Relaxed structures: Si/Si0.6875Ge0.3125 on Si0.78125Ge0.21875(001)

Each layer is strained to the substrate's lattice, and an alloy is one quasirandom cell.

Bulk Si0.6875Ge0.3125, strained in its (001) plane (10 Ge and 22 Si atoms), relaxed in r2SCAN+rVV10:
32
Lattice="7.7499 0 0 0 7.7499 0 0 0 11.0038" pbc="T T T"
Si 0.027 3.875 0.646
Si 0.004 0.001 0.678
Si 3.845 3.878 0.651
Ge 3.871 7.746 0.684
Si 5.844 0.004 2.034
Si 1.936 3.894 2.031
Ge 5.811 3.87 2.01
Si 1.906 7.73 2.054
Ge 1.934 1.937 3.428
Si 1.909 5.812 3.406
Ge 5.843 5.837 3.427
Ge 5.816 1.911 3.452
Si 3.87 1.902 4.829
Si 0.005 1.953 4.834
Si 0.029 5.796 4.814
Ge 3.845 5.85 4.807
Si 3.868 0.021 6.233
Si 0.005 3.878 6.165
Ge 3.872 3.854 6.184
Ge 0.007 7.747 6.213
Si 1.957 0.004 7.602
Si 5.793 0.001 7.597
Ge 1.905 3.872 7.596
Ge 5.846 3.876 7.59
Si 1.931 1.913 8.966
Si 5.819 1.917 8.971
Si 1.935 5.838 8.96
Si 5.815 5.834 8.965
Si 0.007 1.924 10.321
Si 3.867 1.954 10.302
Si 0.003 5.827 10.316
Si 3.871 5.796 10.296

A superlattice of the two layers (16 Ge and 80 Si atoms), relaxed in r2SCAN:
96
Lattice="7.7499 0 0 0 7.7499 0 0 0 32.6897" pbc="T T T"
Si 3.865 0.021 0.691
Si 0.006 3.878 0.675
Si 3.871 3.857 0.685
Si 0.011 7.747 0.67
Si 1.933 0.004 2.037
Si 1.937 3.871 2.031
Si 5.814 3.877 2.02
Si 5.819 7.749 2.017
Si 1.935 1.939 3.382
Si 5.816 1.937 3.368
Si 1.938 5.811 3.375
Si 5.813 5.813 3.37
Si 3.878 1.938 4.719
Si 7.748 1.937 4.724
Si -0.001 5.812 4.72
Si 3.876 5.812 4.72
Si 3.876 0 6.067
Si 3.876 3.875 6.067
Si 7.749 3.876 6.069
Si 7.749 7.749 6.069
Si 1.938 0 7.415
Si 5.812 -0.001 7.416
Si 1.938 3.875 7.415
Si 5.812 3.875 7.416
Si 1.938 1.937 8.762
Si 5.812 1.937 8.762
Si 1.938 5.812 8.763
Si 5.812 5.812 8.762
Si 3.876 1.937 10.11
Si 7.749 1.936 10.108
Si 3.876 5.812 10.11
Si 7.748 5.813 10.109
Si 3.877 0 11.457
Si 7.747 0 11.456
Si 3.876 3.874 11.457
Si 7.749 3.874 11.453
Si 5.812 0.001 12.811
Si 1.935 3.875 12.798
Si 5.814 3.873 12.803
Si 1.937 7.749 12.797
Si 1.935 1.936 14.139
Si 1.933 5.813 14.142
Si 5.814 1.941 14.159
Si 5.816 5.807 14.153
Si 0.01 1.938 15.501
Si 3.864 1.956 15.491
Si 0.005 5.812 15.503
Si 3.869 5.794 15.483
Si 0.029 3.873 16.846
Si 3.844 3.879 16.846
Si 0.005 0.002 16.853
Ge 3.869 7.746 16.872
Si 5.848 0.004 18.218
Si 1.937 3.894 18.227
Ge 5.81 3.87 18.203
Si 1.901 7.73 18.24
Ge 1.933 1.935 19.618
Ge 5.817 1.909 19.64
Si 1.907 5.814 19.595
Ge 5.844 5.839 19.615
Si 3.87 1.9 21.018
Si 0.005 1.952 21.024
Si 0.029 5.798 21.003
Ge 3.845 5.853 20.995
Si 3.868 0.022 22.423
Si 0.005 3.878 22.352
Ge 3.872 3.854 22.371
Ge 0.007 7.747 22.402
Si 1.957 0.004 23.79
Si 5.792 0.001 23.786
Ge 1.904 3.872 23.785
Ge 5.847 3.876 23.778
Si 1.934 5.839 25.148
Si 1.931 1.912 25.154
Si 5.819 1.917 25.159
Si 5.815 5.835 25.153
Si 0.007 1.922 26.508
Si 3.867 1.953 26.489
Si 0.003 5.829 26.502
Si 3.871 5.796 26.483
Si 0.028 3.875 27.83
Si 3.845 3.878 27.839
Si 0.004 0 27.873
Ge 3.871 7.746 27.876
Si 5.842 0.004 29.229
Si 1.933 3.894 29.215
Ge 5.815 3.87 29.193
Si 1.908 7.73 29.249
Ge 1.933 1.944 30.618
Ge 5.817 1.918 30.642
Si 1.907 5.805 30.594
Ge 5.845 5.83 30.617
Si 0.007 1.941 32.029
Si 3.869 1.935 32.022
Si 0.031 5.808 32.008
Ge 3.844 5.817 31.998
